Relaxed structures: R-3 Pd20Te7(11-20) on Pnma TiSi(210)

2 cells of Pd20Te7(11-20) on 3 of TiSi(210), with [0001] along [1-21]; the film is strained by −1.1% and −4.6% in the plane and +4.4% along its normal. The learned potential PET-MAD placed the film on the substrate, for up to three pairs of terminations. DFT then relaxed up to 6 Å on each side of the interface, with the rest of the substrate held and the rest of the film rigid, and the same atoms of each slab alone.

The interface (80 Pd, 60 Si, 28 Te and 60 Ti atoms), relaxed in r2SCAN+rVV10:
228
Lattice="4.9881 9.7399 0 -9.9762 9.7399 0 0 0 38.4" pbc="T T F"
Si 0.737 1.668 7.388
Si -3.233 6.538 7.387
Si 1.755 6.538 7.387
Si -4.251 11.408 7.388
Si 0.737 11.408 7.388
Si -3.233 16.278 7.387
Ti -3.108 4.033 7.827
Ti 1.88 4.033 7.827
Ti -4.375 8.901 7.825
Ti 0.613 8.901 7.825
Ti -3.108 13.773 7.827
Ti -4.375 18.641 7.825
Si -0.665 3.433 8.101
Si -6.817 8.303 8.099
Si -1.829 8.303 8.099
Si 3.159 8.303 8.099
Si -5.653 13.173 8.101
Si -0.665 13.173 8.101
Ti -5.636 6.01 8.246
Ti -0.648 6.01 8.246
Ti -6.835 10.879 8.244
Ti -1.847 10.879 8.244
Ti 3.141 10.879 8.244
Ti -5.636 15.75 8.246
Si -4.328 4.338 9.97
Si 0.66 4.338 9.97
Si -8.144 9.208 9.969
Si -3.156 9.208 9.969
Si 1.832 9.208 9.969
Si -4.328 14.078 9.97
Ti 0.654 1.777 10.056
Ti -3.149 6.647 10.056
Ti 1.839 6.647 10.056
Ti -4.334 11.517 10.056
Ti 0.654 11.517 10.056
Ti -3.149 16.387 10.056
Ti -1.879 3.752 10.567
Ti -5.604 8.623 10.567
Ti -0.616 8.623 10.567
Ti 4.372 8.623 10.567
Ti -6.868 13.492 10.567
Ti -1.879 13.492 10.567
Si -5.738 6.073 10.747
Si -0.75 6.073 10.747
Si -6.733 10.943 10.746
Si -1.745 10.943 10.746
Si 3.243 10.943 10.746
Si -5.738 15.813 10.747
Si -4.266 6.991 12.362
Si 0.722 6.991 12.362
Si -8.204 11.861 12.362
Si -3.216 11.861 12.362
Si 1.772 11.861 12.362
Si -4.266 16.731 12.362
Ti -4.349 4.425 12.508
Ti 0.639 4.425 12.508
Ti -8.121 9.295 12.508
Ti -3.133 9.295 12.508
Ti 1.855 9.295 12.508
Ti -4.349 14.165 12.508
Ti -0.639 1.549 12.999
Ti -1.855 6.419 12.999
Ti 3.133 6.419 12.999
Ti -5.627 11.289 12.999
Ti -0.639 11.289 12.999
Ti -1.855 16.159 12.999
Si -5.728 8.719 13.141
Si -1.777 3.857 13.151
Si -0.719 8.727 13.155
Si 4.261 8.72 13.152
Si -6.754 13.598 13.164
Si -1.765 13.588 13.16
Si -4.263 9.692 14.7
Si -3.244 14.565 14.732
Si -3.233 4.821 14.787
Si 1.751 4.815 14.783
Si -9.244 9.688 14.75
Si 0.722 9.686 14.809
Ti -4.36 7.13 14.932
Ti 0.638 7.129 14.943
Ti -8.103 11.996 14.915
Ti 1.849 11.994 14.947
Ti -3.151 12.012 14.977
Ti -4.359 16.881 14.966
Ti -0.667 4.256 15.447
Ti -1.866 9.117 15.44
Si -0.725 1.681 15.515
Si 3.188 6.545 15.528
Ti -6.857 9.119 15.474
Ti 3.149 9.128 15.46
Ti -5.644 13.977 15.521
Ti -0.663 14.007 15.509
Si -1.757 6.544 15.562
Si -5.696 11.403 15.561
Si -0.735 11.421 15.61
Si -1.817 16.298 15.557
Si 0.64 2.702 17.109
Ti -4.305 9.716 17.143
Si -3.122 7.472 17.232
Ti -9.25 9.902 17.241
Si 0.668 12.402 17.238
Ti -3.196 14.629 17.197
Ti -3.19 4.933 17.34
Ti 1.814 4.967 17.337
Si 1.879 7.533 17.26
Ti 0.692 9.818 17.395
Si -4.362 12.319 17.354
Si -3.171 17.227 17.405
Ti -1.882 2.025 17.733
Ti -5.53 6.973 17.691
Ti -5.609 16.535 17.705
Ti -0.58 6.999 17.827
Ti -6.951 11.793 17.776
Ti -1.945 11.805 17.88
Si -1.793 9.31 18.005
Si -0.796 4.39 18.083
Si 3.411 9.239 18.144
Si -6.69 9.306 18.088
Si -5.783 14.059 18.21
Si -0.836 14.168 18.176
Pd -4.752 10.892 19.334
Pd 0.715 2.541 19.405
Pd -4.56 18.178 19.38
Pd -3.307 8.243 19.501
Pd 0.186 12.303 19.529
Pd -2.371 15.892 19.466
Pd -3.824 13.549 19.585
Pd -7.024 15.462 19.818
Pd -4.601 5.469 19.94
Pd 2.256 10.353 19.886
Pd -2.147 3.511 19.972
Pd 0.214 5.306 19.98
Pd -0.605 9.614 19.964
Pd -7.483 10.194 20.096
Te 1.214 7.82 20.205
Pd -6.468 12.835 20.3
Te -5.734 8.105 20.521
Pd -2.388 11.44 20.678
Te -2.212 6.172 20.861
Te -4.592 15.857 20.924
Pd -0.233 0.653 21.15
Pd 3.524 7.951 21.563
Te 1.408 3.662 21.808
Te -0.986 13.371 21.76
Te -4.715 11.543 22.075
Te 2.693 11.724 22.227
Pd -1.535 16.003 22.254
Pd 1.116 6.41 22.405
Pd -3.554 13.987 22.503
Pd -1.037 4.51 22.594
Pd -3.805 4.796 22.698
Pd 1.431 9.382 22.651
Pd -6.298 14.586 22.71
Te -1.22 9.541 22.833
Pd -5.81 9.28 22.909
Te -8.541 9.535 23.012
Pd -2.054 7.06 23.341
Pd -7.048 11.805 23.429
Pd -4.535 16.799 23.383
Pd 0.315 11.769 23.526
Pd 0.059 2.113 23.613
Pd -2.544 11.693 23.698
Te -4.712 6.888 24.216
Pd 3.938 9.363 24.187
Te 2.81 7.003 24.309
Pd -1.175 14.19 24.396
Pd 1.4 4.53 24.452
Pd -3.473 9.152 24.454
Pd -7.143 7.767 24.743
Pd 0.322 7.844 24.708
Pd -2.393 3.116 24.799
Pd -4.901 12.889 24.813
Te -1.087 5.329 25.106
Te -3.582 15.068 25.106
Pd -5.908 10.214 25.559
Pd 1.574 10.214 25.559
Pd -8.641 10.118 25.704
Pd -1.159 10.118 25.704
Te -7.401 12.61 26.03
Te 0.081 12.61 26.03
Pd -3.853 5.353 26.289
Pd -6.347 15.092 26.289
Pd -1.923 7.416 26.455
Pd -4.417 17.156 26.455
Te -3.601 10.674 26.586
Te 3.881 10.674 26.586
Pd -0.05 3.295 26.735
Pd -2.544 13.035 26.735
Pd 0.863 5.926 26.834
Pd -1.631 15.666 26.834
Pd -4.629 7.954 26.852
Pd 2.853 7.954 26.852
Pd -2.849 3.052 27.595
Te -7.266 8.551 27.609
Te 0.216 8.551 27.609
Pd -5.343 12.792 27.595
Pd -7.987 11.247 28.144
Pd -0.505 11.247 28.144
Pd -1.396 5.296 28.293
Pd -3.89 15.036 28.293
Pd -2.473 9.281 28.438
Pd -4.967 19.021 28.438
Pd -5.354 10.228 28.503
Pd 2.128 10.228 28.503
Pd 1.968 4.206 28.697
Pd -0.526 13.946 28.697
Te -3.897 6.265 28.946
Te -6.39 16.005 28.946
Pd -0.722 2.121 29.376
Pd -3.216 11.861 29.376
Pd -6.618 6.727 29.5
Pd 0.864 6.727 29.5
Pd -2.998 3.929 30.117
Pd -5.492 13.669 30.117
Pd -1.798 7.281 30.2
Pd -7.329 9.292 30.242
Pd 0.153 9.292 30.242
Pd -4.293 17.021 30.2
Pd -4.508 8.422 30.304
Pd 2.974 8.422 30.304
Te -0.112 4.435 30.441
Te -2.606 14.175 30.441
Pd -8.19 12.024 30.693
Pd -0.708 12.024 30.693
Te -5.695 11.223 30.983
Te 1.788 11.223 30.983
Te -9.742 9.792 31.122
Te -2.26 9.792 31.122

The strained slab of R-3 Pd20Te7(11-20) alone (80 Pd and 28 Te atoms), relaxed in r2SCAN+rVV10:
108
Lattice="4.9881 9.7399 0 -9.9762 9.7399 0 0 0 25.6" pbc="T T F"
Te -6.06 7.709 6.807
Te 1.429 7.707 6.811
Pd -4.809 5.363 7.183
Pd 2.668 5.36 7.196
Pd -0.02 5.411 7.495
Pd -2.511 15.157 7.503
Pd -5.435 10.071 7.819
Pd 2.067 10.066 7.813
Pd -0.644 2.559 7.942
Pd -3.15 12.301 7.932
Te -2.428 5.833 8.139
Pd -5.883 12.882 8.078
Pd 1.615 12.879 8.062
Te -4.922 15.565 8.148
Pd -8.115 8.083 8.372
Pd -0.627 8.074 8.376
Pd -7.977 10.93 8.417
Pd -0.478 10.915 8.41
Te 1.503 3.695 8.846
Pd -4.337 7.53 8.816
Pd 3.147 7.522 8.833
Te -0.985 13.415 8.809
Pd -2.966 9.771 9.122
Pd 4.515 9.766 9.136
Pd 0.887 6.332 9.949
Te -4.715 11.566 9.959
Te 2.759 11.563 9.96
Pd -1.605 16.089 9.952
Pd -1.14 4.371 10.131
Pd -3.613 14.11 10.136
Pd -3.983 4.801 10.285
Pd -6.458 14.546 10.31
Pd -5.833 9.226 10.432
Pd 1.638 9.224 10.427
Pd -2.091 7.003 10.601
Pd -4.566 16.743 10.606
Te -8.455 9.44 10.675
Te -0.984 9.437 10.675
Pd -7.178 11.814 11.015
Pd 0.296 11.813 11.013
Pd 0.002 2.031 11.325
Pd -2.495 11.77 11.339
Te -4.736 6.873 11.765
Te 2.74 6.879 11.769
Pd 1.274 4.448 11.961
Pd -3.468 9.095 11.994
Pd 4.014 9.095 11.992
Pd -1.217 14.194 11.964
Pd -7.199 7.728 12.329
Pd 0.275 7.723 12.322
Pd -2.467 3.137 12.384
Pd -4.958 12.876 12.386
Te -1.15 5.334 12.663
Te -3.644 15.074 12.663
Pd -5.971 10.22 13.116
Pd 1.511 10.22 13.116
Pd -8.704 10.124 13.261
Pd -1.221 10.124 13.261
Te -7.464 12.616 13.586
Te 0.018 12.616 13.586
Pd -3.916 5.358 13.845
Pd -6.41 15.098 13.845
Pd -1.985 7.421 14.012
Pd -4.48 17.161 14.012
Te -3.664 10.68 14.143
Te 3.818 10.68 14.143
Pd -0.112 3.3 14.292
Pd -2.607 13.04 14.292
Pd 0.801 5.932 14.39
Pd -4.691 7.959 14.409
Pd 2.791 7.959 14.409
Pd -1.693 15.671 14.39
Pd -2.912 3.057 15.152
Te -7.329 8.556 15.166
Te 0.153 8.556 15.166
Pd -5.406 12.797 15.152
Pd -8.049 11.252 15.7
Pd -0.567 11.252 15.7
Pd -1.459 5.301 15.849
Pd -3.953 15.041 15.849
Pd -2.536 9.286 15.995
Pd -5.03 19.026 15.995
Pd -5.417 10.233 16.06
Pd 2.065 10.233 16.06
Pd 1.906 4.211 16.254
Pd -0.588 13.951 16.254
Te -3.959 6.271 16.503
Te -6.453 16.011 16.503
Pd -0.784 2.126 16.933
Pd -3.278 11.866 16.933
Pd -6.68 6.733 17.056
Pd 0.802 6.733 17.056
Pd -3.061 3.934 17.674
Pd -5.555 13.674 17.674
Pd -1.861 7.286 17.757
Pd -7.392 9.298 17.799
Pd 0.09 9.298 17.799
Pd -4.355 17.026 17.757
Pd -4.571 8.427 17.861
Pd 2.911 8.427 17.861
Te -0.174 4.44 17.997
Te -2.668 14.18 17.997
Pd -8.253 12.03 18.25
Pd -0.771 12.03 18.25
Te -5.757 11.229 18.54
Te 1.725 11.229 18.54
Te -9.805 9.797 18.679
Te -2.323 9.797 18.679

The interface (80 Pd, 60 Si, 28 Te and 60 Ti atoms), relaxed in r2SCAN+rVV10:
228
Lattice="4.9881 9.7399 0 -9.9762 9.7399 0 0 0 38.4" pbc="T T F"
Si 0.737 1.668 7.391
Si -3.233 6.538 7.391
Si 1.755 6.538 7.391
Si -4.251 11.408 7.391
Si 0.737 11.408 7.391
Si -3.233 16.278 7.391
Ti -3.108 4.033 7.831
Ti 1.88 4.033 7.831
Ti -4.375 8.901 7.829
Ti 0.613 8.901 7.829
Ti -3.108 13.773 7.831
Ti -4.375 18.641 7.829
Si -0.665 3.433 8.104
Si -6.817 8.303 8.103
Si -1.829 8.303 8.103
Si 3.159 8.303 8.103
Si -5.653 13.173 8.104
Si -0.665 13.173 8.104
Ti -5.636 6.01 8.25
Ti -0.648 6.01 8.25
Ti -6.835 10.879 8.248
Ti -1.847 10.879 8.248
Ti 3.141 10.879 8.248
Ti -5.636 15.75 8.25
Si -4.328 4.338 9.974
Si 0.66 4.338 9.974
Si -8.144 9.208 9.972
Si -3.156 9.208 9.972
Si 1.832 9.208 9.972
Si -4.328 14.078 9.974
Ti 0.654 1.777 10.06
Ti -3.149 6.647 10.06
Ti 1.839 6.647 10.06
Ti -4.334 11.517 10.06
Ti 0.654 11.517 10.06
Ti -3.149 16.387 10.06
Ti -1.879 3.752 10.57
Ti -5.604 8.623 10.571
Ti -0.616 8.623 10.571
Ti 4.372 8.623 10.571
Ti -6.868 13.492 10.57
Ti -1.879 13.492 10.57
Si -5.738 6.073 10.751
Si -0.75 6.073 10.751
Si -6.733 10.943 10.75
Si -1.745 10.943 10.75
Si 3.243 10.943 10.75
Si -5.738 15.813 10.751
Si -4.266 6.991 12.365
Si 0.722 6.991 12.365
Si -8.204 11.861 12.365
Si -3.216 11.861 12.365
Si 1.772 11.861 12.365
Si -4.266 16.731 12.365
Ti -4.349 4.425 12.512
Ti 0.639 4.425 12.512
Ti -8.121 9.295 12.512
Ti -3.133 9.295 12.512
Ti 1.855 9.295 12.512
Ti -4.349 14.165 12.512
Ti -0.639 1.549 13.003
Ti -1.855 6.419 13.003
Ti 3.133 6.419 13.003
Ti -5.627 11.289 13.003
Ti -0.639 11.289 13.003
Ti -1.855 16.159 13.003
Si -5.713 8.722 13.124
Si 4.261 8.726 13.138
Si -1.764 3.857 13.16
Si -0.726 8.723 13.161
Si -6.754 13.591 13.181
Si -1.778 13.591 13.169
Si -4.274 9.673 14.738
Si -3.22 4.799 14.787
Si 1.754 4.802 14.793
Si -9.257 9.686 14.754
Si 0.722 9.668 14.8
Si -3.262 14.53 14.794
Ti -4.358 7.107 14.932
Ti 0.632 7.117 14.935
Ti 1.895 11.969 14.913
Ti -4.392 16.854 14.914
Ti -8.105 11.984 14.963
Ti -3.158 11.986 14.981
Ti -6.855 9.088 15.377
Ti 3.133 9.132 15.426
Ti -0.638 4.245 15.491
Si -1.757 6.526 15.546
Si 3.161 6.55 15.541
Ti -1.865 9.095 15.477
Si -0.731 11.396 15.531
Ti -0.66 13.992 15.496
Si -1.804 16.266 15.532
Si -0.681 1.685 15.57
Si -5.691 11.397 15.606
Ti -5.662 13.971 15.563
Si 0.7 12.388 17.073
Si -3.131 7.448 17.206
Ti -4.372 9.694 17.226
Si -3.217 17.218 17.173
Si 0.699 2.658 17.288
Ti -3.089 4.9 17.34
Ti 1.838 4.971 17.336
Si 1.801 7.516 17.297
Ti -9.297 9.811 17.265
Ti -3.139 14.629 17.328
Ti 0.642 9.818 17.368
Si -4.34 12.312 17.44
Ti -5.553 6.888 17.684
Ti -1.879 11.793 17.73
Ti -5.605 16.591 17.692
Ti -1.879 2.099 17.808
Ti -0.619 6.937 17.796
Ti -6.858 11.632 17.867
Si -6.757 9.141 17.979
Si 3.234 9.256 18.014
Si -1.805 9.264 18.123
Si -0.639 14.119 18.139
Si -0.684 4.382 18.263
Si -5.805 14.073 18.267
Pd 0.702 12.359 19.326
Pd -2.591 16.831 19.406
Pd -3.467 8.03 19.468
Pd -4.199 10.932 19.479
Pd -7.84 13.289 19.744
Pd -5.26 18.194 19.71
Te -8.89 10.783 19.946
Pd -2.262 13.987 19.89
Pd -6.776 15.799 19.857
Pd -4.656 5.505 20.027
Pd 0.345 5.729 20.022
Pd 2.652 10.44 19.994
Pd -0.901 8.504 20.247
Pd -0.763 2.959 20.269
Te -1.664 11.396 20.367
Pd -4.996 13.44 20.411
Te -5.675 8.594 20.746
Te 1.592 8.133 20.849
Te -2.073 5.982 21.122
Pd -6.514 11.111 21.059
Te -4.279 15.837 21.23
Pd -3.125 3.523 21.517
Pd -8.196 8.635 21.635
Pd 0.484 10.669 21.636
Pd -0.461 0.517 22.085
Pd -2.81 9.882 22.144
Pd -3.927 7.415 22.235
Pd 3.752 7.572 22.187
Te -0.757 13.995 22.34
Te 1.655 3.924 22.379
Te -4.513 11.906 22.8
Pd 1.154 6.512 22.877
Pd -6.504 6.712 22.931
Pd -0.869 4.571 23.134
Pd -3.335 14.324 23.217
Te -2.072 2.052 23.318
Pd -6.102 14.718 23.393
Pd 1.956 9.332 23.526
Pd -5.59 9.473 23.482
Pd -1.509 7.244 23.587
Pd -3.557 5.112 23.736
Te -0.765 9.74 23.89
Te -8.263 9.783 23.949
Pd -4.176 16.956 23.923
Pd -6.826 12.044 24.031
Pd 0.417 12.167 24.125
Pd 0.336 2.337 24.313
Pd -2.401 11.988 24.431
Te 2.984 7.164 24.809
Te -4.573 7.238 24.859
Pd 1.487 4.82 25.128
Pd -3.158 9.358 25.064
Pd 4.309 9.413 25.094
Pd -1.007 14.56 25.128
Pd -2.301 3.45 25.582
Pd -6.966 8 25.554
Pd 0.516 7.999 25.554
Pd -4.795 13.19 25.582
Te -0.933 5.631 25.835
Te -3.427 15.371 25.835
Pd -5.716 10.496 26.213
Pd 1.767 10.496 26.213
Pd -8.46 10.471 26.497
Pd -0.978 10.471 26.497
Te -7.247 12.852 26.74
Te 0.235 12.852 26.74
Pd -3.774 5.563 26.785
Pd -6.268 15.303 26.785
Pd 0.133 3.397 27.226
Pd -1.783 7.777 27.184
Pd -2.361 13.137 27.226
Pd -4.277 17.517 27.184
Te -0.943 1.052 27.41
Pd -4.549 8.157 27.396
Pd 2.933 8.157 27.396
Te -3.437 10.792 27.41
Pd 1.004 6.081 27.755
Pd -1.49 15.821 27.755
Pd -2.753 2.812 28.327
Pd -5.247 12.552 28.327
Pd -1.587 5.275 28.442
Te -7.022 8.897 28.352
Te 0.46 8.897 28.352
Pd -4.081 15.015 28.442
Pd -9.449 9.756 29.264
Pd -1.967 9.756 29.264
Pd -7.953 12.133 29.27
Pd -0.471 12.133 29.27
Pd -4.37 4.9 29.505
Pd -6.864 14.639 29.505
Te -3.174 7.239 29.628
Pd -4.73 9.999 29.599
Pd 2.752 9.999 29.599
Te -5.668 16.979 29.628
Pd -0.596 2.552 30.017
Pd -3.091 12.292 30.017
Te 0.522 4.938 30.219
Pd -5.614 7.402 30.204
Pd 1.868 7.403 30.204
Te -1.972 14.678 30.219
Pd -0.741 7.337 30.263
Pd -3.235 17.077 30.263
Pd -7.171 9.872 30.803
Pd 0.311 9.872 30.803
Te -5.753 12.174 30.935
Te 1.729 12.174 30.935
Pd -2.047 4.794 31.039
Pd -4.541 14.534 31.039

The strained slab of R-3 Pd20Te7(11-20) alone (80 Pd and 28 Te atoms), relaxed in r2SCAN+rVV10:
108
Lattice="4.9881 9.7399 0 -9.9762 9.7399 0 0 0 25.6" pbc="T T F"
Te -5.802 7.847 7.176
Te 1.68 7.847 7.175
Te -9.273 10.453 7.177
Te -1.79 10.453 7.177
Pd -8.079 12.915 7.18
Pd -0.596 12.915 7.181
Pd -3.148 8.204 7.381
Pd -5.642 17.943 7.38
Pd -4.588 5.641 7.88
Pd -7.082 15.38 7.879
Pd 0.214 5.525 7.975
Pd -2.28 15.265 7.975
Pd -5.106 10.143 8.306
Pd 2.375 10.142 8.305
Pd -0.514 2.721 8.429
Pd -3.008 12.461 8.428
Pd -7.975 8.255 8.623
Pd -0.491 8.256 8.622
Pd -3.187 3.364 8.739
Te -2.17 5.999 8.72
Pd -5.681 13.104 8.739
Te -4.664 15.739 8.719
Pd -7.595 11.02 9.153
Pd -0.113 11.021 9.153
Te 1.658 3.954 9.686
Pd -2.717 9.904 9.689
Pd 4.764 9.904 9.69
Te -0.836 13.694 9.686
Pd -4.095 7.588 9.82
Pd 3.388 7.587 9.82
Pd -6.545 6.596 10.482
Pd 0.937 6.596 10.482
Te -2.006 1.983 10.578
Te -4.5 11.723 10.578
Pd -0.905 4.508 10.7
Pd -3.399 14.248 10.7
Pd -3.672 4.995 11.007
Pd -5.725 9.443 10.964
Pd 1.758 9.442 10.964
Pd -6.165 14.735 11.007
Pd -1.684 7.181 11.213
Pd -4.177 16.921 11.214
Te -8.283 9.661 11.393
Te -0.801 9.661 11.393
Pd -6.931 12.055 11.657
Pd 0.551 12.055 11.657
Pd 0.224 2.244 11.95
Pd -2.27 11.983 11.95
Te -4.581 7.127 12.318
Te 2.901 7.127 12.318
Pd -3.242 9.333 12.539
Pd 4.24 9.333 12.539
Pd 1.486 4.782 12.605
Pd -1.008 14.521 12.605
Pd -6.967 7.961 13.032
Pd 0.516 7.961 13.032
Pd -2.302 3.411 13.06
Pd -4.796 13.151 13.06
Te -0.934 5.593 13.313
Te -3.428 15.333 13.313
Pd -5.716 10.458 13.691
Pd 1.766 10.458 13.691
Pd -8.461 10.432 13.974
Pd -0.979 10.432 13.974
Te -7.247 12.814 14.218
Te 0.235 12.814 14.218
Pd -3.774 5.524 14.263
Pd -6.268 15.264 14.263
Pd 0.133 3.358 14.704
Pd -1.783 7.739 14.662
Pd -2.361 13.098 14.704
Pd -4.277 17.479 14.662
Te -0.944 1.014 14.888
Pd -4.55 8.118 14.874
Pd 2.932 8.118 14.874
Te -3.438 10.754 14.888
Pd 1.004 6.043 15.233
Pd -1.49 15.783 15.233
Pd -2.753 2.774 15.805
Te -7.022 8.858 15.83
Te 0.46 8.858 15.83
Pd -5.247 12.514 15.805
Pd -1.587 5.236 15.919
Pd -4.081 14.976 15.919
Pd -9.449 9.718 16.742
Pd -1.967 9.718 16.742
Pd -7.953 12.094 16.748
Pd -0.471 12.094 16.748
Pd -4.37 4.861 16.983
Pd -6.864 14.601 16.983
Te -3.174 7.2 17.106
Pd -4.73 9.96 17.076
Pd 2.752 9.96 17.076
Te -5.668 16.94 17.106
Pd -0.597 2.514 17.495
Pd -3.091 12.254 17.495
Te 0.521 4.899 17.697
Pd -0.741 7.299 17.741
Pd -5.615 7.364 17.682
Pd 1.867 7.364 17.682
Te -1.973 14.639 17.697
Pd -3.235 17.039 17.741
Pd -7.171 9.834 18.28
Pd 0.311 9.834 18.28
Te -5.753 12.135 18.412
Te 1.729 12.135 18.412
Pd -2.048 4.755 18.516
Pd -4.542 14.495 18.516

The interface (80 Pd, 60 Si, 28 Te and 60 Ti atoms), relaxed in r2SCAN+rVV10:
228
Lattice="4.9881 9.7399 0 -9.9762 9.7399 0 0 0 38.4" pbc="T T F"
Si 0.737 1.668 7.184
Si -3.233 6.538 7.183
Si 1.755 6.538 7.183
Si -4.251 11.408 7.184
Si 0.737 11.408 7.184
Si -3.233 16.278 7.183
Ti -3.108 4.033 7.623
Ti 1.88 4.033 7.623
Ti -4.375 8.901 7.621
Ti 0.613 8.901 7.621
Ti -3.108 13.773 7.623
Ti -4.375 18.641 7.621
Si -0.665 3.433 7.897
Si -6.817 8.303 7.895
Si -1.829 8.303 7.895
Si 3.159 8.303 7.895
Si -5.653 13.173 7.897
Si -0.665 13.173 7.897
Ti -5.636 6.01 8.042
Ti -0.648 6.01 8.042
Ti -6.835 10.879 8.04
Ti -1.847 10.879 8.04
Ti 3.141 10.879 8.04
Ti -5.636 15.75 8.042
Si -4.328 4.338 9.767
Si 0.66 4.338 9.767
Si -8.144 9.208 9.765
Si -3.156 9.208 9.765
Si 1.832 9.208 9.765
Si -4.328 14.078 9.767
Ti 0.654 1.777 9.852
Ti -3.149 6.647 9.852
Ti 1.839 6.647 9.852
Ti -4.334 11.517 9.852
Ti 0.654 11.517 9.852
Ti -3.149 16.387 9.852
Ti -1.879 3.752 10.363
Ti -5.604 8.623 10.363
Ti -0.616 8.623 10.363
Ti 4.372 8.623 10.363
Ti -6.868 13.492 10.363
Ti -1.879 13.492 10.363
Si -5.738 6.073 10.543
Si -0.75 6.073 10.543
Si -6.733 10.943 10.543
Si -1.745 10.943 10.543
Si 3.243 10.943 10.543
Si -5.738 15.813 10.543
Si -4.266 6.991 12.158
Si 0.722 6.991 12.158
Si -8.204 11.861 12.158
Si -3.216 11.861 12.158
Si 1.772 11.861 12.158
Si -4.266 16.731 12.158
Ti -4.349 4.425 12.304
Ti 0.639 4.425 12.304
Ti -8.121 9.295 12.304
Ti -3.133 9.295 12.304
Ti 1.855 9.295 12.304
Ti -4.349 14.165 12.304
Ti -0.639 1.549 12.796
Ti -1.855 6.419 12.796
Ti 3.133 6.419 12.796
Ti -5.627 11.289 12.796
Ti -0.639 11.289 12.796
Ti -1.855 16.159 12.796
Si -5.71 8.723 12.939
Si -0.729 8.724 12.947
Si 4.267 8.721 12.948
Si -6.751 13.587 12.925
Si -1.77 3.854 12.956
Si -1.767 13.596 12.959
Si 1.75 4.8 14.502
Si -3.237 4.806 14.579
Si -9.24 9.663 14.594
Si -4.253 9.677 14.561
Si 0.723 9.678 14.561
Si -3.217 14.553 14.582
Ti 0.615 7.12 14.733
Ti -8.099 11.98 14.741
Ti -3.121 11.993 14.73
Ti 1.873 11.979 14.728
Ti -4.352 16.851 14.744
Ti -4.364 7.126 14.762
Ti -6.829 9.114 15.212
Ti 3.132 9.089 15.239
Ti -5.63 13.987 15.207
Si -0.697 1.644 15.348
Ti -0.64 4.226 15.279
Si -1.81 6.53 15.342
Si 3.153 6.534 15.296
Ti -1.861 9.098 15.268
Ti -0.658 14.009 15.297
Si -5.659 11.415 15.353
Si -0.722 11.417 15.364
Si -1.801 16.299 15.394
Ti 1.815 4.848 16.96
Si 0.686 12.425 16.97
Si 0.684 2.563 17.081
Ti -3.132 4.921 17.123
Si -3.156 7.474 17.131
Si 1.779 7.471 17.114
Ti -4.308 9.787 17.079
Ti 0.701 9.861 17.063
Si -4.28 12.334 17.118
Ti -3.149 14.64 17.136
Ti -9.319 9.739 17.173
Si -3.135 17.204 17.196
Ti -5.594 16.658 17.406
Ti -1.888 1.936 17.546
Ti -0.617 6.846 17.527
Ti -5.577 6.929 17.638
Ti -6.842 11.781 17.557
Ti -1.851 11.775 17.669
Si -6.717 9.259 17.826
Si -5.769 14.099 17.785
Si -0.702 4.317 17.924
Si -1.704 9.233 17.876
Si 3.227 9.164 17.884
Si -0.692 14.088 18.054
Pd 2.389 6.1 19.086
Pd 1.168 3.382 19.348
Pd 0.022 8.581 19.433
Pd -4.774 15.376 19.432
Pd -3.214 8.152 19.49
Pd -2.323 3.714 19.551
Te 1 11.224 19.603
Pd -2.174 15.254 19.609
Pd -7.822 10.161 19.695
Pd -4.388 5.525 19.784
Pd -0.337 5.696 19.901
Pd 4.083 8.192 19.907
Te -0.355 0.994 20.113
Te -6.274 12.429 20.215
Pd -0.972 12.892 20.236
Te -5.891 7.861 20.327
Te -2.804 10.833 20.331
Pd -3.805 13.224 21.159
Te 1.444 7.315 21.254
Pd -5.346 10.223 21.421
Pd -6.594 14.746 21.422
Pd 2.188 9.845 21.479
Pd -0.554 3.09 21.693
Te -2.39 5.425 21.696
Pd -1.285 7.763 21.707
Pd -0.51 10.412 21.777
Te -4.079 16.017 21.873
Pd 1.382 12.632 21.984
Pd -7.711 8.569 22.127
Pd -7.938 11.43 22.143
Pd -4.117 7.386 22.176
Pd 3.597 7.454 22.717
Pd 4.7 9.975 22.769
Pd -2.975 9.784 22.906
Te -1.023 13.618 22.939
Te 1.531 4.087 23.112
Pd -6.373 6.523 23.505
Te -4.56 11.85 23.624
Pd 0.839 6.732 23.686
Te 2.954 11.689 23.838
Pd -3.473 14.327 23.844
Pd -1.036 4.657 23.931
Pd -3.806 5.063 23.977
Pd -5.577 9.332 24.102
Pd 1.852 9.373 24.165
Pd -6.139 14.755 24.251
Pd -1.949 7.246 24.396
Te -0.824 9.678 24.422
Pd -4.177 17.004 24.408
Te -8.227 9.745 24.488
Pd -6.934 12.072 24.734
Pd 0.474 12.06 24.723
Pd 0.272 2.298 24.978
Pd -2.3 11.989 24.956
Te -4.592 7.184 25.453
Te 2.89 7.184 25.453
Pd 1.441 4.812 25.733
Pd -3.221 9.363 25.705
Pd 4.261 9.363 25.705
Pd -1.053 14.552 25.733
Pd -7.021 8.043 26.145
Pd 0.461 8.043 26.145
Pd -2.296 3.376 26.161
Pd -4.79 13.116 26.161
Te -1.022 5.624 26.405
Te -3.516 15.364 26.405
Pd -5.744 10.487 26.808
Pd 1.738 10.487 26.808
Pd -8.508 10.416 27.113
Pd -1.026 10.416 27.113
Te -7.282 12.843 27.374
Te 0.2 12.843 27.374
Pd -3.64 5.529 27.487
Pd -6.134 15.269 27.487
Pd 0.086 3.353 27.711
Pd -2.408 13.092 27.711
Pd -1.773 7.688 27.832
Pd -4.267 17.428 27.832
Pd -4.654 8.13 27.973
Pd 2.828 8.13 27.973
Te -3.519 10.735 28.107
Te 3.963 10.735 28.107
Pd 0.756 6.173 28.207
Pd -1.738 15.913 28.207
Pd -5.368 12.433 28.994
Pd 2.114 12.433 28.994
Te -7.325 8.894 29.33
Te 0.157 8.894 29.33
Pd -1.533 4.918 29.373
Pd -4.027 14.658 29.373
Pd -7.84 11.402 29.727
Pd -0.358 11.402 29.727
Pd -7.589 14.207 29.696
Pd -0.107 14.207 29.696
Te -3.384 6.709 29.986
Pd -2.449 9.336 30.012
Te -5.878 16.449 29.986
Pd -4.943 19.076 30.012
Pd -5.128 9.959 30.156
Pd 2.354 9.959 30.156
Pd -0.441 2.402 30.3
Pd -2.935 12.142 30.3
Pd -5.794 7.106 30.606
Pd 1.688 7.106 30.606
Pd -0.979 7.119 30.884
Pd -3.473 16.859 30.884
Te 0.317 4.755 31.264
Te -2.177 14.495 31.264
